Relaxed structures from a DFT study of an O vacancy near the interface of amorphous HfO2 on amorphous In3GaZn2O8

They can include metastable forms and reference structures, such as a clean host or a free molecule. Learned potentials proposed many of the starting structures, and made any amorphous part.

A reaction's end (Ga10HHf40In30O159Zn20, charge +1), relaxed in r2SCAN:
260
Lattice="11 0 0 0 11 0 0 0 26.6804" pbc="T T T"
O 4.333 5.734 0.344
In 1.721 9.259 0.259
O 5.054 0.022 0.523
Ga 0.846 4.092 0.738
O 3.46 8.254 0.739
In 9.627 1.848 0.933
O 10.526 5.409 0.934
Zn 5.035 1.891 1.064
O 0.391 7.805 1.14
O 6.989 5.305 1.437
Zn 6.903 7.399 1.422
O 7.428 9.642 1.469
O 8.85 7.337 1.592
In 9.612 9.386 1.797
O 0.556 2.631 1.897
In 4.86 9.5 1.945
O 0.699 10.225 1.911
In 1.866 0.975 1.992
O 1.928 5.024 2.042
In 3.655 6.499 2.125
Zn 7.217 0.443 2.182
In 8.867 5.284 2.346
O 3.547 2.192 2.403
Zn 5.892 4.121 2.438
Ga 0.722 6.458 2.399
O 9.233 0.417 2.458
O 6.379 2.272 2.524
O 9.117 3.218 2.768
O 5.388 7.608 2.772
O 3.143 10.433 2.93
O 2.109 7.327 3.305
Zn 3.014 3.796 3.352
O 4.587 5.015 3.496
O 5.817 10.706 3.502
O 10.518 5.91 3.685
In 1.554 9.251 3.674
Zn 4.309 0.893 3.76
In 10.974 3.468 3.938
O 10.266 9.104 3.911
Zn 7.719 2.437 3.954
O 0.716 1.346 4.176
O 7.898 5.65 4.259
In 9.986 0.177 4.464
In 5.797 6.578 4.659
In 9.265 7.39 4.718
O 8.038 0.705 4.933
O 1.855 3.848 4.914
O 7.3 8.094 4.927
In 6.668 9.966 5.273
O 3.607 1.439 5.422
O 9.819 3.752 5.64
O 7.078 3.108 5.686
O 3.869 6.923 5.674
O 1.873 9.286 5.719
Ga 8.082 4.681 5.876
In 1.626 1.466 6.085
In 2.64 5.3 6.234
O 4.779 9.756 6.343
O 10.763 0.192 6.449
O 6.304 5.5 6.381
Ga 3.384 8.503 6.473
O 9.919 7.992 6.616
Ga 4.256 0.468 6.86
In 7.655 1.419 6.937
Zn 5.496 3.588 6.861
Zn 0.324 9.293 6.881
O 7.53 10.338 7.172
O 5.595 1.58 7.414
O 3.819 4.235 7.527
O 8.824 5.414 7.467
O 1.031 5.688 7.481
In 10.597 4.125 7.606
O 2.691 0.436 7.806
O 0.926 2.445 7.862
O 9.093 2.382 8.024
Ga 9.068 7.174 7.984
Zn 6.341 6.065 8.188
O 2.905 8.166 8.225
In 10.54 0.846 8.44
O 7.426 7.624 8.716
O 6.346 4.065 8.807
O 0.462 9.882 8.778
Zn 1.624 6.763 8.963
In 6.781 9.709 8.952
Zn 2.213 1.998 9.296
Zn 5.458 1.374 9.427
In 2.713 9.879 9.428
O 10.153 7.138 9.53
O 4.85 10.473 9.526
O 7.325 1.063 9.62
In 4.338 4.468 9.588
In 8.042 3.322 9.692
O 10.101 4.159 9.731
O 4.02 2.459 9.915
O 5.288 6.411 9.881
O 8.947 9.683 9.971
O 2.679 5.638 10.243
Ga 10.766 8.884 10.179
O 10.352 1.081 10.46
O 1.406 7.981 10.59
H 8.485 9.049 10.553
O 2.265 0.476 10.663
Ga 9.83 5.729 10.703
O 6.517 9.142 11.008
O 1.643 2.948 11.129
O 8.059 5.268 11.129
In 6.983 7.073 11.059
In 3.766 7.199 11.162
In 8.465 0.547 11.278
In 10.619 2.93 11.586
O 3.495 9.178 11.558
Ga 5.084 10.155 11.59
O 8.485 2.685 11.696
Zn 0.778 0.305 11.843
In 3.529 1.91 11.944
O 10.82 9.57 11.989
O 4.04 4.059 12.109
In 2.018 4.757 12.098
O 10.856 5.173 12.13
O 5.415 0.906 12.206
O 5.404 6.768 12.594
In 1.311 8.282 12.779
In 8.937 8.459 12.844
Zn 8.024 4.169 12.883
O 10.769 1.407 13.103
O 2.596 6.579 13.125
O 8.053 10.675 13.051
Ga 4.957 5.095 13.288
O 2.529 0.922 13.511
O 5.16 9.833 13.638
O 10.649 7.378 13.737
O 6.383 4.092 13.799
O 1.169 3.846 13.903
Zn 5.852 8.04 14.056
Hf 6.344 0.378 14.238
Zn 3.335 10.329 14.333
O 9.169 4.536 14.389
Hf 10.941 5.508 14.367
O 7.699 7.974 14.397
Zn 9.71 0.554 14.593
Hf 1.107 1.946 14.709
O 2.19 8.726 14.659
O 4.283 5.286 15.011
O 5.183 1.904 15.088
O 8.037 0.44 15.421
Hf 3.103 6.981 15.37
O 0.436 10.898 15.362
O 10.367 2.375 15.624
Zn 8.293 6.732 15.645
O 4.841 7.971 15.71
Hf 5.793 3.884 15.785
O 1.455 5.871 15.798
O 2.413 2.34 16.201
O 9.979 5.912 16.235
O 5.802 10.716 16.165
O 3.063 10.694 16.275
O 7.443 2.797 16.405
Hf 9.224 3.824 16.431
O 6.924 5.437 16.393
Hf 1.318 9.707 16.685
Hf 4.312 1.168 16.838
O 7.608 7.889 17.16
Hf 5.802 8.912 17.227
Hf 7.781 0.911 17.34
O 4.597 3.391 17.334
O 2.44 7.801 17.262
O 10.76 8.256 17.385
O 0.129 4.086 17.57
Hf 0.622 6.383 17.641
O 9.472 10.669 17.678
Hf 2.022 3.301 17.893
O 9.238 2.08 18.236
O 8.623 4.646 18.216
O 5.919 1.261 18.302
Hf 7.072 6.006 18.369
O 5.268 7.371 18.445
Hf 9.025 8.797 18.375
O 4.475 9.898 18.526
O 7.213 10.033 18.532
O 1.269 10.651 18.475
O 3.341 1.848 18.66
O 2.168 5.171 18.704
O 0.887 2.132 19.121
Hf 10.475 0.56 19.236
O 5.956 4.788 19.34
Hf 5.213 2.978 19.436
Hf 10.051 3.676 19.431
Hf 3.597 8.149 19.396
O 10.677 5.863 19.499
O 8.335 7.17 19.535
O 1.488 7.722 19.758
O 9.996 9.48 20.026
Hf 5.891 10.704 20.045
Hf 2.486 0.666 20.096
O 6.809 2.405 20.494
Hf 1.524 5.774 20.636
O 4.5 1.036 20.727
O 9.811 1.941 20.703
O 8.71 4.489 20.737
O 3.618 6.563 20.658
O 2.709 9.711 20.754
O 5.069 9.032 20.912
O 0.623 0.182 21.01
O 0.478 3.988 21.04
O 4.275 3.679 21.138
Hf 9.293 6.335 21.161
Hf 0.697 9.069 21.206
O 7.314 10.65 21.402
O 2.287 1.921 21.719
O 0.101 6.975 21.888
Hf 7.476 3.458 21.977
Hf 0.304 2.14 22.08
O 8.03 7.61 22.112
Hf 4.395 5.483 22.212
O 6.41 5.188 22.385
O 2.255 5.626 22.537
Hf 3.9 9.13 22.602
Hf 4.138 2.144 22.651
Hf 8.202 9.523 22.677
O 1.96 8.556 22.836
O 10.218 9.398 22.813
O 4.189 0.028 23.121
O 8.855 5.37 23.095
O 6.181 2.349 23.255
O 8.886 2.604 23.274
O 4.799 7.359 23.281
O 4.032 4.048 23.623
O 0.603 0.67 23.73
O 0.434 3.248 23.81
Hf 7.252 6.58 23.805
Hf 1.348 6.854 23.825
O 7.262 8.643 24.276
O 8.607 10.917 24.273
Hf 9.726 4.196 24.534
O 3.211 1.837 24.564
Hf 7.511 1.706 24.684
Hf 10.508 10.248 24.697
O 6.128 0.184 24.931
O 10.925 5.903 24.912
O 3.736 9.195 24.871
O 5.748 5.786 25.011
O 2.8 6.294 25.059
O 0.581 8.498 25.249
Hf 4.121 0.118 25.264
Hf 1.175 1.897 25.268
O 8.055 3.501 25.504
O 8.392 6.272 25.511
Hf 3.871 4.311 25.593
Hf 4.476 7.375 25.597
Hf 7.284 9.88 26.07
O 10.836 0.577 26.205
O 10.607 3.141 26.193
O 9.291 9.146 26.221
O 5.313 3.146 26.34
O 2.179 3.513 26.288
Zn 6.78 4.695 26.306
Hf 10.03 7.114 26.352
O 2.377 0.314 26.512
O 6.022 8.299 26.572
O 7.909 0.966 26.667

A reaction's end (Ga10HHf40In30O159Zn20, charge +1), relaxed in r2SCAN:
260
Lattice="11 0 0 0 11 0 0 0 26.6804" pbc="T T T"
O 4.339 5.745 0.335
In 1.72 9.258 0.259
O 5.058 0.02 0.515
Ga 0.842 4.086 0.742
O 3.465 8.261 0.73
In 9.63 1.839 0.94
O 10.517 5.401 0.922
Zn 5.045 1.884 1.074
O 0.393 7.8 1.134
O 7 5.302 1.425
Zn 6.9 7.391 1.416
O 7.42 9.651 1.47
O 8.848 7.337 1.582
In 9.609 9.382 1.791
O 0.567 2.62 1.905
In 4.863 9.505 1.948
O 0.693 10.227 1.903
In 1.877 0.971 1.978
O 1.936 5.042 2.005
In 3.654 6.505 2.118
Zn 7.214 0.433 2.226
In 8.873 5.273 2.345
O 3.557 2.185 2.413
Zn 5.899 4.12 2.427
Ga 0.725 6.454 2.399
O 9.229 0.408 2.457
O 6.408 2.278 2.503
O 9.135 3.21 2.775
O 5.388 7.61 2.762
O 3.132 10.427 2.921
Zn 3.019 3.805 3.334
O 2.107 7.334 3.298
O 4.599 5.019 3.476
O 5.797 10.713 3.516
O 10.51 5.915 3.676
In 1.541 9.252 3.67
Zn 4.268 0.875 3.793
O 10.261 9.091 3.901
Zn 7.723 2.453 3.953
In 10.984 3.435 3.973
O 0.692 1.324 4.229
O 7.895 5.632 4.258
In 9.956 0.155 4.468
In 5.786 6.574 4.653
In 9.25 7.379 4.697
O 1.846 3.946 4.845
O 8.012 0.704 4.92
O 7.293 8.093 4.9
In 6.653 9.953 5.292
O 3.535 1.411 5.445
O 7.056 3.117 5.679
O 9.799 3.71 5.658
O 3.852 6.92 5.652
O 1.868 9.313 5.72
Ga 8.085 4.676 5.885
In 1.565 1.244 6.166
In 2.607 5.306 6.237
O 4.753 9.754 6.293
O 6.318 5.523 6.384
O 10.684 0.078 6.465
Ga 3.382 8.495 6.468
O 9.899 7.933 6.606
Ga 4.27 0.459 6.853
In 7.63 1.429 6.915
Zn 5.491 3.603 6.868
Zn 0.319 9.2 6.885
O 7.472 10.36 7.193
O 5.581 1.59 7.422
O 3.826 4.27 7.515
O 8.818 5.352 7.499
O 1.007 5.62 7.518
In 10.595 4.017 7.637
O 2.739 0.36 7.844
O 0.863 2.297 7.883
Ga 9.079 7.108 7.989
O 9.066 2.313 8.067
Zn 6.328 6.077 8.184
O 2.914 8.113 8.213
In 10.369 0.633 8.491
O 6.341 4.066 8.815
O 7.463 7.609 8.776
O 0.553 9.809 8.758
Zn 1.586 6.756 8.976
In 7.02 9.755 9.102
Zn 2.151 1.921 9.313
Zn 5.433 1.325 9.425
In 2.708 9.82 9.432
O 10.178 7.114 9.513
In 4.326 4.443 9.575
O 4.922 10.391 9.587
O 7.298 1.092 9.728
In 8.022 3.296 9.725
O 10.098 4.135 9.755
O 9.086 9.959 9.755
O 3.988 2.43 9.876
O 5.297 6.407 9.87
O 2.687 5.649 10.242
Ga 10.673 8.91 10.156
O 10.526 1.157 10.479
O 1.373 8.003 10.591
O 2.317 0.423 10.702
Ga 9.834 5.715 10.704
In 7.015 7.062 10.993
O 8.055 5.232 11.135
In 8.673 0.541 11.232
O 1.681 2.95 11.165
In 3.812 7.173 11.168
O 6.56 9.138 11.182
In 10.658 2.954 11.629
O 3.485 9.131 11.62
Ga 5.032 10.167 11.56
O 8.536 2.651 11.733
Zn 0.817 0.289 11.881
In 3.515 1.93 11.922
O 10.777 9.569 12.002
O 4.08 4.079 12.075
In 2.051 4.779 12.093
O 10.876 5.164 12.142
O 5.34 0.905 12.238
H 7.315 9.923 12.279
O 5.468 6.763 12.586
In 9.115 8.106 12.714
In 1.389 8.321 12.732
Zn 8.051 4.143 12.896
O 7.808 10.594 12.852
O 10.768 1.38 13.144
O 2.646 6.582 13.131
Ga 5.01 5.091 13.265
O 2.541 0.92 13.518
O 5.176 9.849 13.683
O 6.4 4.044 13.796
O 10.795 7.345 13.768
O 1.228 3.842 13.905
Zn 5.933 8.061 14.036
Hf 6.265 0.459 14.23
O 7.8 7.939 14.29
Zn 3.349 10.33 14.342
O 9.2 4.54 14.393
Hf -0.001 5.476 14.396
Hf 1.172 1.954 14.709
O 2.219 8.729 14.654
Zn 9.812 0.616 14.763
O 4.32 5.292 14.99
O 5.119 1.935 15.102
O 8.041 0.488 15.264
Hf 3.136 6.987 15.352
O 0.513 10.923 15.403
O 10.424 2.405 15.648
Zn 8.321 6.747 15.627
O 4.888 7.975 15.684
Hf 5.791 3.904 15.786
O 1.508 5.854 15.825
O 2.439 2.346 16.223
O 10.007 5.918 16.238
O 5.873 10.785 16.198
O 3.119 10.687 16.288
O 7.446 2.787 16.368
Hf 9.224 3.832 16.434
O 6.95 5.443 16.376
Hf 1.369 9.696 16.706
Hf 4.315 1.19 16.877
O 7.612 7.914 17.114
Hf 5.8 8.931 17.221
Hf 7.76 0.894 17.266
O 4.621 3.411 17.35
O 2.477 7.815 17.259
O 10.785 8.267 17.376
O 0.13 4.098 17.581
O 9.462 10.68 17.609
Hf 0.641 6.392 17.651
Hf 2.016 3.315 17.906
O 9.216 2.076 18.211
O 8.62 4.651 18.207
O 5.944 1.285 18.316
Hf 9.033 8.809 18.343
Hf 7.076 6.025 18.355
O 5.287 7.394 18.441
O 4.484 9.919 18.524
O 7.221 10.038 18.521
O 1.279 10.657 18.476
O 3.347 1.873 18.679
O 2.177 5.179 18.714
O 0.881 2.132 19.109
Hf 10.464 0.568 19.209
O 5.966 4.818 19.341
Hf 5.228 3.005 19.449
Hf 10.041 3.676 19.427
Hf 3.61 8.161 19.407
O 10.679 5.871 19.493
O 8.346 7.186 19.506
O 1.494 7.729 19.745
O 10 9.507 19.986
Hf 5.901 10.723 20.041
Hf 2.485 0.679 20.103
O 6.812 2.435 20.511
Hf 1.522 5.781 20.64
O 4.505 1.045 20.731
O 9.807 1.941 20.682
O 8.705 4.5 20.725
O 3.62 6.576 20.661
O 2.708 9.721 20.75
O 5.07 9.047 20.907
O 0.615 0.192 20.997
O 0.473 3.99 21.031
O 4.27 3.694 21.139
Hf 9.293 6.342 21.148
Hf 0.695 9.08 21.194
O 7.323 10.66 21.394
O 2.282 1.928 21.722
O 0.099 6.983 21.876
Hf 7.485 3.481 21.995
Hf 0.291 2.141 22.079
O 8.031 7.612 22.099
Hf 4.392 5.494 22.223
O 6.406 5.202 22.385
O 2.25 5.633 22.537
Hf 3.898 9.14 22.602
Hf 4.141 2.154 22.652
Hf 8.201 9.526 22.671
O 1.955 8.566 22.824
O 10.218 9.402 22.793
O 4.192 0.037 23.118
O 8.853 5.363 23.082
O 6.185 2.36 23.256
O 8.904 2.603 23.265
O 4.793 7.371 23.277
O 4.031 4.055 23.627
O 0.599 0.673 23.72
O 0.437 3.251 23.807
Hf 7.256 6.586 23.805
Hf 1.348 6.865 23.827
O 7.265 8.646 24.269
O 8.612 10.916 24.259
Hf 9.73 4.201 24.535
O 3.211 1.839 24.56
Hf 7.522 1.702 24.676
Hf 10.509 10.248 24.689
O 6.132 0.187 24.924
O 10.927 5.907 24.905
O 3.735 9.202 24.863
O 5.752 5.794 25.002
O 2.8 6.303 25.055
O 0.582 8.5 25.242
Hf 4.124 0.124 25.263
Hf 1.174 1.898 25.262
O 8.048 3.508 25.481
O 8.399 6.269 25.497
Hf 3.863 4.317 25.599
Hf 4.48 7.383 25.595
Hf 7.284 9.888 26.073
O 10.841 0.572 26.196
O 10.602 3.134 26.193
O 9.289 9.147 26.215
O 2.173 3.509 26.284
Zn 6.771 4.689 26.298
O 5.301 3.153 26.351
Hf 10.029 7.112 26.352
O 2.38 0.315 26.508
O 7.923 0.967 26.648
O 6.03 8.299 26.563

A reaction's end (Ga10HHf40In30O159Zn20, charge +1), relaxed in r2SCAN:
260
Lattice="11 0 0 0 11 0 0 0 26.6804" pbc="T T T"
O 4.345 5.746 0.333
In 1.722 9.263 0.259
O 5.062 0.024 0.508
Ga 0.849 4.092 0.744
O 3.467 8.264 0.728
In 9.635 1.847 0.932
O 10.528 5.412 0.925
Zn 5.045 1.889 1.063
O 0.394 7.809 1.137
O 7.001 5.312 1.422
Zn 6.903 7.399 1.416
O 7.426 9.653 1.469
O 8.851 7.343 1.577
In 9.617 9.387 1.79
O 0.575 2.625 1.906
In 4.864 9.51 1.939
O 0.704 10.232 1.909
In 1.883 0.977 1.976
O 1.94 5.044 2.014
In 3.657 6.509 2.114
Zn 7.225 0.44 2.21
In 8.878 5.286 2.337
O 9.246 0.415 2.447
O 3.562 2.196 2.409
Zn 5.899 4.125 2.415
Ga 0.727 6.461 2.402
O 6.412 2.284 2.483
O 9.145 3.223 2.757
O 5.389 7.617 2.765
O 3.141 10.435 2.921
Zn 3.021 3.809 3.345
O 2.113 7.339 3.298
O 4.602 5.022 3.473
O 5.799 10.722 3.502
O 10.513 5.919 3.682
In 1.554 9.258 3.675
Zn 4.271 0.886 3.788
Zn 7.738 2.457 3.918
O 10.266 9.094 3.902
In 10.989 3.442 3.97
O 0.709 1.336 4.237
O 7.893 5.638 4.244
In 9.981 0.158 4.465
In 5.782 6.566 4.65
In 9.26 7.384 4.714
O 8.025 0.702 4.871
O 1.851 3.939 4.866
O 7.292 8.076 4.929
In 6.649 9.945 5.26
O 3.548 1.441 5.441
O 7.05 3.115 5.643
O 9.793 3.681 5.653
O 3.858 6.91 5.68
O 1.885 9.308 5.723
Ga 8.09 4.67 5.851
In 1.57 1.304 6.185
In 2.601 5.299 6.266
O 4.758 9.763 6.296
O 6.307 5.487 6.374
O 10.703 0.099 6.475
Ga 3.39 8.494 6.485
O 9.924 7.957 6.616
Ga 4.282 0.478 6.838
In 7.654 1.431 6.841
Zn 5.484 3.603 6.848
Zn 0.35 9.221 6.899
O 7.497 10.371 7.139
O 5.609 1.609 7.415
O 8.836 5.381 7.432
O 3.837 4.263 7.538
O 0.992 5.596 7.546
In 10.544 4.03 7.665
O 2.76 0.407 7.843
O 0.84 2.334 7.919
O 9.063 2.309 8.043
Ga 9.104 7.111 7.987
Zn 6.288 6.096 8.15
O 2.902 8.117 8.23
In 10.36 0.609 8.51
O 7.463 7.596 8.741
O 0.617 9.822 8.774
O 6.368 4.133 8.913
Zn 1.57 6.748 8.99
In 7.049 9.763 9.04
Zn 2.147 1.961 9.331
Zn 5.408 1.295 9.402
In 2.773 9.854 9.442
O 10.203 7.133 9.518
In 4.319 4.45 9.604
O 4.967 10.377 9.561
O 7.287 1.04 9.725
In 7.971 3.132 9.686
O 9.129 9.968 9.68
O 9.824 4.274 9.839
O 5.218 6.463 9.808
O 4.006 2.432 9.898
Ga 10.713 8.924 10.144
O 2.646 5.599 10.258
O 10.418 1.197 10.48
O 1.402 7.975 10.645
O 2.319 0.459 10.686
Ga 9.813 5.859 10.842
In 6.884 7.147 10.916
In 3.671 7.196 11.149
O 6.719 9.216 11.14
O 1.632 2.944 11.161
In 8.593 0.436 11.278
In 10.591 2.995 11.596
O 3.563 9.183 11.566
Ga 5.16 10.143 11.58
O 8.445 2.628 11.713
O 8.102 5.535 11.815
Zn 0.816 0.372 11.855
In 3.546 1.888 11.936
O 10.819 9.64 11.955
O 4.073 4.04 12.095
In 2.049 4.729 12.148
O 10.897 5.174 12.16
O 5.426 0.895 12.263
O 5.343 6.757 12.514
H 8.123 6.079 12.648
In 8.953 8.578 12.735
In 1.272 8.301 12.787
O 10.762 1.456 13.116
Zn 8.031 3.798 13.123
O 8.173 10.645 13.121
O 2.551 6.573 13.163
Ga 4.992 5.09 13.264
O 2.533 0.916 13.516
O 10.616 7.399 13.728
O 5.229 9.806 13.658
O 6.348 4.04 13.857
O 1.183 3.856 13.96
O 7.697 7.441 13.972
Zn 5.881 7.993 14.011
Hf 6.321 0.411 14.259
Zn 3.361 10.313 14.297
O 9.225 4.476 14.435
Hf 10.966 5.537 14.39
Zn 9.708 0.518 14.578
O 2.201 8.731 14.645
Hf 1.101 1.942 14.717
O 4.285 5.292 14.981
O 5.164 1.909 15.134
Hf 3.118 6.989 15.35
O 0.428 10.865 15.337
O 8.016 0.522 15.413
Zn 8.277 6.703 15.604
O 10.384 2.329 15.676
O 4.88 7.963 15.675
Hf 5.754 3.905 15.836
O 1.469 5.896 15.813
O 2.41 2.311 16.22
O 9.986 5.927 16.235
O 3.076 10.676 16.246
O 5.801 10.722 16.165
O 7.437 2.846 16.433
O 6.865 5.483 16.405
Hf 9.268 3.81 16.459
Hf 1.328 9.709 16.674
Hf 4.285 1.149 16.856
O 7.641 7.965 17.024
Hf 5.8 8.925 17.21
Hf 7.776 0.949 17.343
O 2.47 7.819 17.261
O 4.526 3.432 17.365
O 10.777 8.275 17.371
O 0.152 4.104 17.576
Hf 0.637 6.403 17.654
O 9.463 10.704 17.664
Hf 2.053 3.313 17.897
O 9.241 2.111 18.238
O 8.634 4.676 18.209
O 5.916 1.282 18.299
Hf 9.029 8.823 18.338
Hf 7.068 6.016 18.362
O 5.297 7.394 18.444
O 4.468 9.92 18.512
O 7.207 10.036 18.521
O 1.273 10.672 18.458
O 3.345 1.842 18.672
O 2.176 5.192 18.711
O 0.899 2.151 19.123
Hf 10.485 0.581 19.222
O 5.971 4.793 19.331
Hf 5.211 2.986 19.448
Hf 10.063 3.699 19.438
Hf 3.597 8.162 19.385
O 10.679 5.879 19.499
O 8.338 7.207 19.49
O 1.488 7.73 19.74
O 10.008 9.496 19.994
Hf 5.892 10.71 20.039
Hf 2.487 0.674 20.104
O 6.817 2.424 20.491
Hf 1.528 5.788 20.638
O 4.508 1.049 20.729
O 9.818 1.958 20.697
O 8.708 4.514 20.726
O 3.623 6.583 20.656
O 2.707 9.714 20.741
O 5.069 9.046 20.902
O 0.622 0.192 21.003
O 0.483 4.004 21.042
O 4.272 3.694 21.136
Hf 9.29 6.36 21.141
Hf 0.692 9.078 21.193
O 7.32 10.664 21.39
O 2.289 1.93 21.722
O 0.099 6.99 21.877
Hf 7.486 3.474 21.976
Hf 0.304 2.151 22.082
O 8.022 7.623 22.09
Hf 4.398 5.5 22.216
O 6.413 5.2 22.377
O 2.258 5.642 22.536
Hf 3.898 9.138 22.596
Hf 4.144 2.156 22.652
Hf 8.202 9.535 22.669
O 1.957 8.569 22.826
O 10.217 9.406 22.797
O 4.189 0.037 23.113
O 8.865 5.385 23.081
O 6.188 2.362 23.247
O 8.898 2.617 23.265
O 4.799 7.372 23.271
O 4.036 4.06 23.622
O 0.603 0.68 23.721
O 0.439 3.259 23.81
Hf 7.262 6.59 23.798
Hf 1.352 6.869 23.826
O 7.271 8.65 24.269
O 8.615 10.927 24.257
Hf 9.729 4.211 24.532
O 3.216 1.844 24.559
Hf 7.521 1.712 24.674
Hf 10.511 10.255 24.688
O 6.133 0.192 24.917
O 10.933 5.912 24.907
O 3.741 9.203 24.859
O 5.757 5.8 24.998
O 2.804 6.307 25.055
O 0.585 8.506 25.243
Hf 4.126 0.125 25.257
Hf 1.177 1.905 25.263
O 8.056 3.511 25.488
O 8.403 6.272 25.497
Hf 3.869 4.32 25.594
Hf 4.485 7.385 25.591
Hf 7.287 9.894 26.07
O 10.845 0.579 26.196
O 10.609 3.144 26.194
O 9.292 9.154 26.212
O 5.309 3.156 26.34
O 2.18 3.515 26.286
Zn 6.778 4.699 26.295
Hf 10.033 7.12 26.35
O 2.384 0.319 26.506
O 7.923 0.969 26.646
O 6.03 8.306 26.564
